Relaxed crystal structures

SrCuSb (P63/mmc), relaxed in HSE06:
{"group": "P6_3/mmc", "cell": {"a": 4.547, "c": 8.825}, "sites": [["Sr", "2a", 0, 0, 0], ["Cu", "2c", "1/3", "2/3", 0.25], ["Sb", "2d", "1/3", "2/3", 0.75]]}
